Relaxed structures from a DFT study of these cases:
- a 2-atom Au cluster on bare Ge(100), with buckled dimers (p(2×2))
- a single Au adatom on bare Ge(100), with buckled dimers (p(2×2))
- a 3-atom Au cluster on bare Ge(100), with buckled dimers (p(2×2))
- a 4-atom Au cluster on bare Ge(100), with buckled dimers (p(2×2))
- a 5-atom Au cluster on bare Ge(100), with buckled dimers (p(2×2))
- a 6-atom Au cluster on bare Ge(100), with buckled dimers (p(2×2))

They can include metastable forms and reference structures, such as a clean host or a free molecule. Learned potentials proposed many of the starting structures, and made any amorphous part.

A slab (Au3Ge56H16, net moment 1 μB), relaxed in r2SCAN+rVV10 with the first 32 atoms held:
75
Lattice="11.3135 0 0 0 11.3135 0 0 0 28.2" pbc="T T F"
H 3.683 0.842 2.007
H 9.322 0.855 2
H 4.815 1.974 2.007
H 10.459 1.992 2
H 0.855 3.665 2
H 6.499 3.683 2.007
H 1.992 4.802 2
H 7.63 4.815 2.007
H 3.665 6.512 2
H 9.34 6.499 2.007
H 4.802 7.648 2
H 10.472 7.63 2.007
H 0.842 9.34 2.007
H 6.512 9.322 2
H 1.974 10.472 2.007
H 7.648 10.459 2
Ge 2.828 0 2.938
Ge 8.485 0 2.938
Ge 0 2.828 2.938
Ge 5.657 2.828 2.938
Ge 2.828 5.657 2.938
Ge 8.485 5.657 2.938
Ge 0 8.485 2.938
Ge 5.657 8.485 2.938
Ge 1.414 1.414 4.352
Ge 7.071 1.414 4.352
Ge 4.243 4.242 4.352
Ge 9.899 4.242 4.352
Ge 1.414 7.071 4.352
Ge 7.071 7.071 4.352
Ge 4.243 9.899 4.352
Ge 9.899 9.899 4.352
Ge 11.3 0.015 5.763
Ge 8.519 2.793 5.766
Ge 2.78 2.878 5.762
Ge 0.015 5.643 5.763
Ge 5.652 5.657 5.753
Ge 2.866 8.45 5.763
Ge 8.452 8.517 5.757
Ge 5.663 11.307 5.752
Ge 4.259 1.474 7.074
Ge 7.095 4.242 7.097
Ge 9.898 7.095 7.089
Ge 1.451 9.906 7.093
Ge 4.206 6.979 7.245
Ge 7.052 9.916 7.237
Ge 9.914 1.401 7.266
Ge 1.383 4.251 7.283
Ge 2.832 0.086 8.448
Ge 5.69 2.837 8.486
Ge 8.542 5.629 8.469
Ge 0.052 8.464 8.456
Ge 5.622 8.451 8.629
Ge 8.456 0.013 8.705
Ge 11.3 2.827 8.754
Ge 2.806 5.624 8.778
Ge 7.069 1.56 10.049
Ge 7.173 7.008 10.021
Ge 3.882 9.814 9.97
Ge 9.918 9.794 9.975
Ge 1.58 1.463 10.102
Ge 4.199 4.034 10.105
Ge 9.746 4.231 10.096
Ge 1.376 7.189 10.088
Ge 0.716 10.611 10.836
Ge 6.361 4.865 10.874
Au 6.133 9.526 10.991
Ge 5.1 0.595 11.2
Ge 10.855 6.076 11.317
Ge 9.084 7.921 11.368
Ge 8.074 3.192 11.664
Ge 2.339 8.882 11.682
Ge 3.242 2.378 11.774
Au 7.955 9.406 12.888
Au 6.127 0.046 13.366

A slab (Au3Ge56H16, net moment 1 μB), relaxed in r2SCAN+rVV10 with the first 32 atoms held:
75
Lattice="11.3135 0 0 0 11.3135 0 0 0 28.2" pbc="T T F"
H 3.683 0.842 2.007
H 9.322 0.855 2
H 4.815 1.974 2.007
H 10.459 1.992 2
H 0.855 3.665 2
H 6.499 3.683 2.007
H 1.992 4.802 2
H 7.63 4.815 2.007
H 3.665 6.512 2
H 9.34 6.499 2.007
H 4.802 7.648 2
H 10.472 7.63 2.007
H 0.842 9.34 2.007
H 6.512 9.322 2
H 1.974 10.472 2.007
H 7.648 10.459 2
Ge 2.828 0 2.938
Ge 8.485 0 2.938
Ge 0 2.828 2.938
Ge 5.657 2.828 2.938
Ge 2.828 5.657 2.938
Ge 8.485 5.657 2.938
Ge 0 8.485 2.938
Ge 5.657 8.485 2.938
Ge 1.414 1.414 4.352
Ge 7.071 1.414 4.352
Ge 4.243 4.242 4.352
Ge 9.899 4.242 4.352
Ge 1.414 7.071 4.352
Ge 7.071 7.071 4.352
Ge 4.243 9.899 4.352
Ge 9.899 9.899 4.352
Ge 11.296 0.013 5.759
Ge 2.807 2.849 5.757
Ge 8.498 2.799 5.76
Ge 0.006 5.678 5.759
Ge 5.638 5.666 5.764
Ge 2.876 8.428 5.757
Ge 8.469 8.512 5.761
Ge 5.673 11.299 5.755
Ge 4.231 1.402 7.104
Ge 7.064 4.228 7.107
Ge 9.909 7.119 7.139
Ge 1.42 9.852 7.061
Ge 9.887 1.403 7.24
Ge 1.433 4.298 7.2
Ge 7.05 9.886 7.231
Ge 4.267 7.052 7.279
Ge 2.827 11.243 8.44
Ge 5.591 2.854 8.506
Ge 8.448 5.694 8.46
Ge 11.303 2.906 8.584
Ge 0.007 8.565 8.554
Ge 2.822 5.663 8.738
Ge 5.697 8.459 8.733
Ge 8.447 11.294 8.684
Ge 1.498 1.428 9.805
Ge 7.041 1.52 10.013
Ge 9.777 4.263 9.966
Ge 4.315 4.213 10.126
Ge 7.225 7.036 10.101
Ge 1.431 7.208 10.092
Ge 4.089 9.801 10.053
Ge 9.823 9.784 10.09
Ge 10.577 6.393 10.85
Ge 4.94 0.621 10.865
Ge 11.27 0.15 11.216
Ge 3.191 2.365 11.37
Ge 6.26 5.124 11.385
Ge 8.086 3.239 11.47
Ge 8.896 8.066 11.678
Ge 2.834 8.454 11.742
Au 9.924 1.871 12.423
Au 1.567 10.312 12.639
Au 1.328 1.811 12.883

A slab (Au3Ge56H16, net moment 1 μB), relaxed in PBEsol with the first 32 atoms held:
75
Lattice="11.3135 0 0 0 11.3135 0 0 0 28.2" pbc="T T F"
H 3.683 0.842 2.007
H 9.322 0.855 2
H 4.815 1.974 2.007
H 10.459 1.992 2
H 0.855 3.665 2
H 6.499 3.683 2.007
H 1.992 4.802 2
H 7.63 4.815 2.007
H 3.665 6.512 2
H 9.34 6.499 2.007
H 4.802 7.648 2
H 10.472 7.63 2.007
H 0.842 9.34 2.007
H 6.512 9.322 2
H 1.974 10.472 2.007
H 7.648 10.459 2
Ge 2.828 0 2.938
Ge 8.485 0 2.938
Ge 0 2.828 2.938
Ge 5.657 2.828 2.938
Ge 2.828 5.657 2.938
Ge 8.485 5.657 2.938
Ge 0 8.485 2.938
Ge 5.657 8.485 2.938
Ge 1.414 1.414 4.352
Ge 7.071 1.414 4.352
Ge 4.243 4.242 4.352
Ge 9.899 4.242 4.352
Ge 1.414 7.071 4.352
Ge 7.071 7.071 4.352
Ge 4.243 9.899 4.352
Ge 9.899 9.899 4.352
Ge 11.29 0.003 5.77
Ge 2.824 2.849 5.764
Ge 8.505 2.793 5.764
Ge 0.022 5.642 5.75
Ge 5.635 5.679 5.772
Ge 2.853 8.459 5.766
Ge 8.457 8.534 5.761
Ge 5.692 11.301 5.762
Ge 4.307 1.455 7.115
Ge 7.073 4.239 7.106
Ge 9.93 7.122 7.073
Ge 1.429 9.89 7.121
Ge 1.427 4.259 7.224
Ge 9.86 1.361 7.256
Ge 4.269 7.101 7.271
Ge 7.066 9.914 7.273
Ge 2.881 0.003 8.449
Ge 8.492 5.715 8.408
Ge 0 8.496 8.543
Ge 0.009 2.796 8.591
Ge 5.734 2.834 8.591
Ge 2.843 5.687 8.689
Ge 5.649 8.539 8.768
Ge 8.423 11.304 8.802
Ge 9.865 4.303 9.821
Ge 1.51 1.388 9.892
Ge 4.145 4.118 10.075
Ge 1.335 7.055 10.097
Ge 7.233 7.096 10.067
Ge 9.875 9.75 10.103
Ge 4.325 10.174 10.149
Ge 6.86 1.349 10.222
Ge 6.307 4.968 10.815
Ge 2.198 9.212 10.882
Ge 8.111 3.249 11.221
Ge 0.395 10.938 11.215
Ge 3.084 2.397 11.504
Ge 10.99 5.756 11.481
Ge 9.165 7.778 11.502
Ge 5.078 0.563 11.892
Au 1.25 3.883 12.351
Au 11.19 1.422 12.712
Au 9.86 3.765 12.872

A slab (Au3Ge56H16), relaxed in rev-vdW-DF2 with the first 32 atoms held:
75
Lattice="11.3135 0 0 0 11.3135 0 0 0 28.2" pbc="T T F"
H 3.683 0.842 2.007
H 9.322 0.855 2
H 4.815 1.974 2.007
H 10.459 1.992 2
H 0.855 3.665 2
H 6.499 3.683 2.007
H 1.992 4.802 2
H 7.63 4.815 2.007
H 3.665 6.512 2
H 9.34 6.499 2.007
H 4.802 7.648 2
H 10.472 7.63 2.007
H 0.842 9.34 2.007
H 6.512 9.322 2
H 1.974 10.472 2.007
H 7.648 10.459 2
Ge 2.828 0 2.938
Ge 8.485 0 2.938
Ge 0 2.828 2.938
Ge 5.657 2.828 2.938
Ge 2.828 5.657 2.938
Ge 8.485 5.657 2.938
Ge 0 8.485 2.938
Ge 5.657 8.485 2.938
Ge 1.414 1.414 4.352
Ge 7.071 1.414 4.352
Ge 4.243 4.242 4.352
Ge 9.899 4.242 4.352
Ge 1.414 7.071 4.352
Ge 7.071 7.071 4.352
Ge 4.243 9.899 4.352
Ge 9.899 9.899 4.352
Ge 11.284 0.008 5.817
Ge 2.819 2.849 5.796
Ge 8.497 2.8 5.813
Ge 0.013 5.645 5.786
Ge 5.627 5.677 5.814
Ge 2.844 8.465 5.81
Ge 8.457 8.529 5.802
Ge 5.687 11.299 5.794
Ge 9.919 7.107 7.149
Ge 4.278 1.433 7.165
Ge 7.048 4.233 7.189
Ge 1.412 9.888 7.198
Ge 9.849 1.365 7.333
Ge 1.418 4.258 7.273
Ge 4.258 7.1 7.337
Ge 7.054 9.908 7.329
Ge 8.454 5.715 8.539
Ge 2.857 0.011 8.556
Ge 0.001 2.815 8.72
Ge 5.69 2.805 8.677
Ge 11.296 8.495 8.661
Ge 2.818 5.68 8.807
Ge 5.653 8.521 8.893
Ge 8.43 11.271 8.927
Ge 1.536 1.43 10.04
Ge 9.873 4.343 9.974
Ge 4.125 4.09 10.194
Ge 7.304 7.182 10.239
Ge 6.814 1.3 10.327
Ge 1.264 6.992 10.254
Ge 9.804 9.647 10.261
Ge 4.296 10.161 10.262
Ge 6.29 5.029 10.961
Ge 2.135 9.187 11.069
Ge 8.073 3.257 11.358
Ge 0.325 10.976 11.352
Ge 10.808 5.865 11.743
Ge 3.039 2.445 11.787
Ge 5.052 0.532 12.1
Ge 8.969 7.947 12.067
Au 1.118 3.947 12.531
Au 10.975 1.402 12.887
Au 9.685 3.794 13.166

A slab (Au3Ge56H16, net moment 1 μB), relaxed in PBEsol with the first 32 atoms held:
75
Lattice="11.3135 0 0 0 11.3135 0 0 0 28.2" pbc="T T F"
H 3.683 0.842 2.007
H 9.322 0.855 2
H 4.815 1.974 2.007
H 10.459 1.992 2
H 0.855 3.665 2
H 6.499 3.683 2.007
H 1.992 4.802 2
H 7.63 4.815 2.007
H 3.665 6.512 2
H 9.34 6.499 2.007
H 4.802 7.648 2
H 10.472 7.63 2.007
H 0.842 9.34 2.007
H 6.512 9.322 2
H 1.974 10.472 2.007
H 7.648 10.459 2
Ge 2.828 0 2.938
Ge 8.485 0 2.938
Ge 0 2.828 2.938
Ge 5.657 2.828 2.938
Ge 2.828 5.657 2.938
Ge 8.485 5.657 2.938
Ge 0 8.485 2.938
Ge 5.657 8.485 2.938
Ge 1.414 1.414 4.352
Ge 7.071 1.414 4.352
Ge 4.243 4.242 4.352
Ge 9.899 4.242 4.352
Ge 1.414 7.071 4.352
Ge 7.071 7.071 4.352
Ge 4.243 9.899 4.352
Ge 9.899 9.899 4.352
Ge 11.301 0.016 5.769
Ge 8.522 2.797 5.775
Ge 2.773 2.879 5.767
Ge 0.014 5.64 5.768
Ge 5.653 5.657 5.755
Ge 2.866 8.454 5.77
Ge 8.45 8.515 5.76
Ge 5.665 11.303 5.752
Ge 4.263 1.475 7.072
Ge 7.105 4.255 7.115
Ge 9.896 7.091 7.098
Ge 1.457 9.915 7.111
Ge 4.195 6.967 7.247
Ge 7.055 9.917 7.242
Ge 9.914 1.402 7.277
Ge 1.379 4.251 7.296
Ge 2.837 0.102 8.478
Ge 5.688 2.841 8.482
Ge 8.535 5.652 8.516
Ge 0.043 8.47 8.459
Ge 5.623 8.44 8.622
Ge 8.454 0.014 8.715
Ge 11.297 2.83 8.778
Ge 2.8 5.619 8.797
Ge 7.061 1.564 10.049
Ge 3.853 9.761 9.967
Ge 9.938 9.814 9.984
Ge 1.609 1.502 10.139
Ge 4.222 4.038 10.111
Ge 9.729 4.219 10.139
Ge 7.182 7.067 10.081
Ge 1.348 7.178 10.097
Ge 0.763 10.618 10.811
Ge 6.398 4.878 10.854
Au 6.129 9.543 10.964
Ge 5.088 0.584 11.191
Ge 10.852 6.062 11.365
Ge 9.125 7.954 11.417
Ge 8.049 3.177 11.694
Ge 2.319 8.861 11.703
Ge 3.282 2.394 11.815
Au 7.947 9.463 12.867
Au 6.173 0.113 13.341

A slab (Au3Ge56H16), relaxed in rev-vdW-DF2 with the first 32 atoms held:
75
Lattice="11.3135 0 0 0 11.3135 0 0 0 28.2" pbc="T T F"
H 3.683 0.842 2.007
H 9.322 0.855 2
H 4.815 1.974 2.007
H 10.459 1.992 2
H 0.855 3.665 2
H 6.499 3.683 2.007
H 1.992 4.802 2
H 7.63 4.815 2.007
H 3.665 6.512 2
H 9.34 6.499 2.007
H 4.802 7.648 2
H 10.472 7.63 2.007
H 0.842 9.34 2.007
H 6.512 9.322 2
H 1.974 10.472 2.007
H 7.648 10.459 2
Ge 2.828 0 2.938
Ge 8.485 0 2.938
Ge 0 2.828 2.938
Ge 5.657 2.828 2.938
Ge 2.828 5.657 2.938
Ge 8.485 5.657 2.938
Ge 0 8.485 2.938
Ge 5.657 8.485 2.938
Ge 1.414 1.414 4.352
Ge 7.071 1.414 4.352
Ge 4.243 4.242 4.352
Ge 9.899 4.242 4.352
Ge 1.414 7.071 4.352
Ge 7.071 7.071 4.352
Ge 4.243 9.899 4.352
Ge 9.899 9.899 4.352
Ge 11.312 0.015 5.8
Ge 8.519 2.807 5.817
Ge 2.782 2.866 5.795
Ge 0.003 5.644 5.813
Ge 5.657 5.658 5.772
Ge 2.86 8.46 5.808
Ge 8.448 8.513 5.79
Ge 5.667 11.298 5.784
Ge 4.238 1.433 7.14
Ge 7.102 4.281 7.183
Ge 9.861 7.083 7.176
Ge 1.442 9.909 7.191
Ge 9.947 1.422 7.33
Ge 1.399 4.244 7.34
Ge 4.212 6.968 7.282
Ge 7.05 9.909 7.301
Ge 5.62 2.886 8.528
Ge 2.87 0.034 8.622
Ge 0.026 8.457 8.562
Ge 8.53 5.63 8.677
Ge 5.642 8.402 8.73
Ge 8.496 0.006 8.768
Ge 0.034 2.832 8.898
Ge 2.788 5.648 8.874
Ge 7.136 1.665 9.99
Ge 3.841 9.574 10.022
Ge 9.909 9.791 10.126
Ge 4.193 4.066 10.238
Ge 1.208 7.06 10.211
Ge 1.659 1.469 10.295
Ge 10.013 4.453 10.289
Ge 7.198 7.123 10.259
Ge 6.372 4.935 11.046
Ge 0.749 10.588 11.005
Au 5.905 9.817 11.369
Ge 5.409 0.901 11.667
Ge 8.161 3.235 11.726
Ge 9.077 8.031 11.723
Ge 2.321 8.765 11.869
Ge 3.272 2.481 12.04
Ge 10.955 6.094 12.035
Au 8.056 9.909 12.954
Au 7.347 1.249 13.222

A slab (Au4Ge56H16), relaxed in r2SCAN+rVV10 with the first 32 atoms held:
76
Lattice="11.3135 0 0 0 11.3135 0 0 0 28.2" pbc="T T F"
H 3.683 0.842 2.007
H 9.322 0.855 2
H 4.815 1.974 2.007
H 10.459 1.992 2
H 0.855 3.665 2
H 6.499 3.683 2.007
H 1.992 4.802 2
H 7.63 4.815 2.007
H 3.665 6.512 2
H 9.34 6.499 2.007
H 4.802 7.648 2
H 10.472 7.63 2.007
H 0.842 9.34 2.007
H 6.512 9.322 2
H 1.974 10.472 2.007
H 7.648 10.459 2
Ge 2.828 0 2.938
Ge 8.485 0 2.938
Ge 0 2.828 2.938
Ge 5.657 2.828 2.938
Ge 2.828 5.657 2.938
Ge 8.485 5.657 2.938
Ge 0 8.485 2.938
Ge 5.657 8.485 2.938
Ge 1.414 1.414 4.352
Ge 7.071 1.414 4.352
Ge 4.243 4.242 4.352
Ge 9.899 4.242 4.352
Ge 1.414 7.071 4.352
Ge 7.071 7.071 4.352
Ge 4.243 9.899 4.352
Ge 9.899 9.899 4.352
Ge 0.017 5.621 5.737
Ge 5.643 0 5.773
Ge 11.312 0.004 5.762
Ge 8.526 2.798 5.767
Ge 2.79 2.859 5.755
Ge 5.645 5.682 5.754
Ge 2.877 8.451 5.769
Ge 8.44 8.528 5.752
Ge 9.865 7.04 7.031
Ge 4.159 1.412 7.128
Ge 7.066 4.234 7.082
Ge 1.444 9.886 7.108
Ge 1.416 4.266 7.244
Ge 7.056 9.928 7.247
Ge 9.939 1.404 7.254
Ge 4.274 7.06 7.272
Ge 5.65 2.817 8.432
Ge 0.025 8.373 8.377
Ge 8.468 5.667 8.473
Ge 2.789 11.29 8.595
Ge 8.502 0.009 8.683
Ge 0.064 2.813 8.711
Ge 2.865 5.624 8.719
Ge 5.632 8.543 8.728
Ge 9.929 9.687 9.866
Ge 7.019 1.513 9.952
Ge 9.838 4.267 10.005
Ge 1.538 7.245 10.041
Ge 4.21 4.026 10.078
Ge 7.182 7.128 10.054
Ge 4.151 9.951 10.129
Ge 1.596 1.536 10.218
Ge 6.28 5.019 10.851
Ge 10.742 6.354 10.867
Ge 0.704 10.456 10.928
Ge 5.181 0.563 11.294
Ge 8.024 3.304 11.376
Ge 8.969 8.011 11.538
Ge 2.507 8.868 11.714
Ge 3.366 2.398 11.831
Au 11.008 1.066 11.961
Au 9.221 10.262 12.548
Au 8.616 1.539 12.928
Au 6.599 10.962 13.014

A slab (Au4Ge56H16), relaxed in r2SCAN+rVV10 with the first 32 atoms held:
76
Lattice="11.3135 0 0 0 11.3135 0 0 0 28.2" pbc="T T F"
H 3.683 0.842 2.007
H 9.322 0.855 2
H 4.815 1.974 2.007
H 10.459 1.992 2
H 0.855 3.665 2
H 6.499 3.683 2.007
H 1.992 4.802 2
H 7.63 4.815 2.007
H 3.665 6.512 2
H 9.34 6.499 2.007
H 4.802 7.648 2
H 10.472 7.63 2.007
H 0.842 9.34 2.007
H 6.512 9.322 2
H 1.974 10.472 2.007
H 7.648 10.459 2
Ge 2.828 0 2.938
Ge 8.485 0 2.938
Ge 0 2.828 2.938
Ge 5.657 2.828 2.938
Ge 2.828 5.657 2.938
Ge 8.485 5.657 2.938
Ge 0 8.485 2.938
Ge 5.657 8.485 2.938
Ge 1.414 1.414 4.352
Ge 7.071 1.414 4.352
Ge 4.243 4.242 4.352
Ge 9.899 4.242 4.352
Ge 1.414 7.071 4.352
Ge 7.071 7.071 4.352
Ge 4.243 9.899 4.352
Ge 9.899 9.899 4.352
Ge 0.01 5.632 5.745
Ge 8.513 2.798 5.762
Ge 2.804 2.863 5.765
Ge 5.628 5.679 5.76
Ge 2.884 8.452 5.755
Ge 8.441 8.53 5.755
Ge 5.663 11.304 5.765
Ge 11.31 11.309 5.765
Ge 9.902 7.102 7.048
Ge 4.232 1.426 7.117
Ge 7.076 4.256 7.084
Ge 1.466 9.878 7.09
Ge 9.88 1.366 7.24
Ge 1.413 4.265 7.244
Ge 4.271 7.079 7.283
Ge 7.025 9.9 7.266
Ge 8.437 5.747 8.424
Ge 0.077 8.412 8.411
Ge 2.814 0.028 8.513
Ge 5.706 2.819 8.493
Ge 11.3 2.802 8.623
Ge 2.803 5.718 8.713
Ge 8.487 11.226 8.722
Ge 5.623 8.535 8.811
Ge 9.787 4.301 9.8
Ge 9.983 9.659 9.904
Ge 1.401 1.352 10.003
Ge 4.206 4.141 9.993
Ge 6.982 1.383 10.093
Ge 1.4 7.214 10.097
Ge 7.227 7.117 10.159
Ge 3.947 9.846 10.184
Ge 6.293 4.994 10.911
Ge 4.793 0.675 11.04
Ge 8.075 3.245 11.281
Ge 10.966 5.874 11.279
Ge 0.407 10.747 11.255
Ge 3.002 2.546 11.463
Ge 9.211 7.853 11.52
Ge 2.241 8.909 11.813
Au 1.283 4.181 12.335
Au 10.414 0.999 12.649
Au 9.999 3.649 12.726
Au 9.597 9.786 12.908

A slab (Au4Ge56H16), relaxed in r2SCAN+rVV10 with the first 32 atoms held:
76
Lattice="11.3135 0 0 0 11.3135 0 0 0 28.2" pbc="T T F"
H 3.683 0.842 2.007
H 9.322 0.855 2
H 4.815 1.974 2.007
H 10.459 1.992 2
H 0.855 3.665 2
H 6.499 3.683 2.007
H 1.992 4.802 2
H 7.63 4.815 2.007
H 3.665 6.512 2
H 9.34 6.499 2.007
H 4.802 7.648 2
H 10.472 7.63 2.007
H 0.842 9.34 2.007
H 6.512 9.322 2
H 1.974 10.472 2.007
H 7.648 10.459 2
Ge 2.828 0 2.938
Ge 8.485 0 2.938
Ge 0 2.828 2.938
Ge 5.657 2.828 2.938
Ge 2.828 5.657 2.938
Ge 8.485 5.657 2.938
Ge 0 8.485 2.938
Ge 5.657 8.485 2.938
Ge 1.414 1.414 4.352
Ge 7.071 1.414 4.352
Ge 4.243 4.242 4.352
Ge 9.899 4.242 4.352
Ge 1.414 7.071 4.352
Ge 7.071 7.071 4.352
Ge 4.243 9.899 4.352
Ge 9.899 9.899 4.352
Ge 5.656 0.001 5.758
Ge 8.521 2.791 5.75
Ge 2.796 2.874 5.775
Ge 0.016 5.635 5.752
Ge 5.642 5.663 5.774
Ge 2.869 8.444 5.752
Ge 8.44 8.527 5.76
Ge 0.001 11.312 5.752
Ge 4.181 1.385 7.116
Ge 7.057 4.175 7.105
Ge 9.873 7.062 7.062
Ge 1.433 9.86 7.084
Ge 9.955 1.433 7.217
Ge 7.033 9.926 7.245
Ge 1.412 4.287 7.274
Ge 4.253 7.069 7.266
Ge 8.46 5.639 8.443
Ge 11.29 8.455 8.438
Ge 5.564 2.817 8.534
Ge 2.753 11.312 8.501
Ge 8.528 0.006 8.618
Ge 0.041 2.837 8.716
Ge 5.59 8.548 8.726
Ge 2.815 5.714 8.765
Ge 7.316 1.709 9.921
Ge 9.999 9.867 9.914
Ge 9.854 4.327 10.01
Ge 7.102 7.048 9.976
Ge 1.503 1.395 10.071
Ge 4.156 4.107 10.145
Ge 1.538 7.4 10.124
Ge 4.069 9.976 10.092
Ge 6.329 4.93 10.898
Ge 10.754 6.427 10.864
Ge 4.974 0.727 11.031
Ge 8.912 8.098 11.26
Ge 0.399 10.91 11.337
Ge 8.201 3.344 11.641
Ge 3.175 2.389 11.685
Ge 2.329 9.129 11.808
Au 7.148 0.704 12.211
Au 10.024 0.363 12.895
Au 8.248 9.484 13.071
Au 7.938 0.295 14.672

A slab (Au4Ge56H16), relaxed in r2SCAN+rVV10 with the first 32 atoms held:
76
Lattice="11.3135 0 0 0 11.3135 0 0 0 28.2" pbc="T T F"
H 3.683 0.842 2.007
H 9.322 0.855 2
H 4.815 1.974 2.007
H 10.459 1.992 2
H 0.855 3.665 2
H 6.499 3.683 2.007
H 1.992 4.802 2
H 7.63 4.815 2.007
H 3.665 6.512 2
H 9.34 6.499 2.007
H 4.802 7.648 2
H 10.472 7.63 2.007
H 0.842 9.34 2.007
H 6.512 9.322 2
H 1.974 10.472 2.007
H 7.648 10.459 2
Ge 2.828 0 2.938
Ge 8.485 0 2.938
Ge 0 2.828 2.938
Ge 5.657 2.828 2.938
Ge 2.828 5.657 2.938
Ge 8.485 5.657 2.938
Ge 0 8.485 2.938
Ge 5.657 8.485 2.938
Ge 1.414 1.414 4.352
Ge 7.071 1.414 4.352
Ge 4.243 4.242 4.352
Ge 9.899 4.242 4.352
Ge 1.414 7.071 4.352
Ge 7.071 7.071 4.352
Ge 4.243 9.899 4.352
Ge 9.899 9.899 4.352
Ge 11.28 0.028 5.749
Ge 8.5 2.809 5.755
Ge 2.811 2.857 5.761
Ge 0.035 5.642 5.767
Ge 5.624 5.673 5.761
Ge 2.858 8.443 5.753
Ge 8.471 8.507 5.761
Ge 5.678 11.29 5.766
Ge 4.25 1.421 7.103
Ge 7.042 4.224 7.096
Ge 9.898 7.068 7.106
Ge 1.399 9.876 7.051
Ge 9.895 1.425 7.235
Ge 1.458 4.279 7.26
Ge 4.242 7.065 7.267
Ge 7.056 9.875 7.251
Ge 2.765 0.01 8.41
Ge 8.462 5.652 8.445
Ge 5.606 2.854 8.538
Ge 0.009 8.496 8.504
Ge 0.007 2.868 8.633
Ge 5.678 8.436 8.74
Ge 8.46 11.303 8.668
Ge 2.907 5.654 8.787
Ge 1.444 1.374 9.925
Ge 9.826 4.309 9.912
Ge 7.144 1.551 10.041
Ge 4.146 9.953 10.026
Ge 10.008 9.969 10.048
Ge 7.028 6.83 10.127
Ge 1.39 7.155 10.096
Ge 4.466 4.272 10.188
Ge 5.003 0.753 10.886
Ge 9.115 7.846 10.863
Ge 1.981 9.366 11.066
Ge 3.196 2.457 11.293
Ge 10.847 6.088 11.3
Ge 8.259 3.224 11.47
Ge 0.151 0.026 11.573
Ge 6.253 5.101 11.854
Au 10.119 1.99 12.589
Au 1.762 2.643 13.186
Au 11.125 4.702 13.213
Au 11.216 2.791 15.041

A slab (Au4Ge56H16), relaxed in r2SCAN+rVV10 with the first 32 atoms held:
76
Lattice="11.3135 0 0 0 11.3135 0 0 0 28.2" pbc="T T F"
H 3.683 0.842 2.007
H 9.322 0.855 2
H 4.815 1.974 2.007
H 10.459 1.992 2
H 0.855 3.665 2
H 6.499 3.683 2.007
H 1.992 4.802 2
H 7.63 4.815 2.007
H 3.665 6.512 2
H 9.34 6.499 2.007
H 4.802 7.648 2
H 10.472 7.63 2.007
H 0.842 9.34 2.007
H 6.512 9.322 2
H 1.974 10.472 2.007
H 7.648 10.459 2
Ge 2.828 0 2.938
Ge 8.485 0 2.938
Ge 0 2.828 2.938
Ge 5.657 2.828 2.938
Ge 2.828 5.657 2.938
Ge 8.485 5.657 2.938
Ge 0 8.485 2.938
Ge 5.657 8.485 2.938
Ge 1.414 1.414 4.352
Ge 7.071 1.414 4.352
Ge 4.243 4.242 4.352
Ge 9.899 4.242 4.352
Ge 1.414 7.071 4.352
Ge 7.071 7.071 4.352
Ge 4.243 9.899 4.352
Ge 9.899 9.899 4.352
Ge 2.856 8.457 5.75
Ge 5.672 11.284 5.749
Ge 11.3 0.015 5.759
Ge 8.516 2.812 5.756
Ge 2.79 2.851 5.76
Ge 0.005 5.648 5.759
Ge 5.683 5.655 5.762
Ge 8.437 8.526 5.769
Ge 4.241 1.403 7.075
Ge 7.147 4.261 7.145
Ge 9.848 7.066 7.097
Ge 1.398 9.865 7.097
Ge 9.887 1.403 7.231
Ge 1.383 4.241 7.239
Ge 4.294 7.084 7.196
Ge 7.048 9.927 7.275
Ge 5.678 2.807 8.424
Ge 11.248 8.482 8.477
Ge 2.833 11.276 8.466
Ge 2.898 5.643 8.574
Ge 8.543 5.683 8.604
Ge 8.448 0.057 8.727
Ge 11.24 2.842 8.698
Ge 5.686 8.455 8.726
Ge 1.425 7.12 9.835
Ge 4.331 4.166 9.889
Ge 1.469 1.393 9.966
Ge 7.129 1.681 10.117
Ge 7.136 7.018 10.12
Ge 9.754 9.749 10.069
Ge 4.191 9.932 10.079
Ge 9.734 4.186 10.166
Ge 5.002 0.78 10.934
Ge 0.564 10.629 10.853
Ge 3.179 2.518 11.344
Ge 6.092 5.125 11.318
Ge 0.188 5.572 11.287
Ge 2.321 8.891 11.336
Ge 8.431 8.438 11.724
Ge 7.99 3.34 11.843
Au 2.075 4.426 12.49
Au 4.398 6.153 12.707
Au 10.323 7.216 12.652
Au 1.853 7.104 12.959
